Relaxed structures from a DFT study of V5O9 (P-1)

They can include metastable forms and reference structures, such as a clean host or a free molecule. Learned potentials proposed many of the starting structures, and made any amorphous part.

A crystal (V5O9, net moment 14 μB), relaxed in rev-vdW-DF2:
{"group": "P-1", "cell": {"a": 5.474, "b": 7.012, "c": 8.36, "alpha": 69.21, "beta": 75.2, "gamma": 70.83}, "sites": [["O", "2i", 0.0859, 0.1331, 0.3657], ["O", "2i", 0.0907, 0.149, 0.6779], ["O", "2i", 0.1252, 0.1505, 0.0221], ["O", "2i", 0.1905, 0.5296, 0.5406], ["O", "2i", 0.2157, 0.5098, 0.1997], ["O", "2i", 0.2404, 0.5348, 0.8618], ["O", "2i", 0.4125, 0.8067, 0.9212], ["O", "2i", 0.4369, 0.7961, 0.5802], ["O", "2i", 0.4732, 0.8129, 0.2402], ["V", "1d", 0.5, 0, 0], ["V", "1e", 0.5, 0.5, 0], ["V", "2i", 0.1551, 0.3392, 0.7942], ["V", "2i", 0.1583, 0.8346, 0.7956], ["V", "2i", 0.2167, 0.3279, 0.4199], ["V", "2i", 0.22, 0.8251, 0.4245]]}
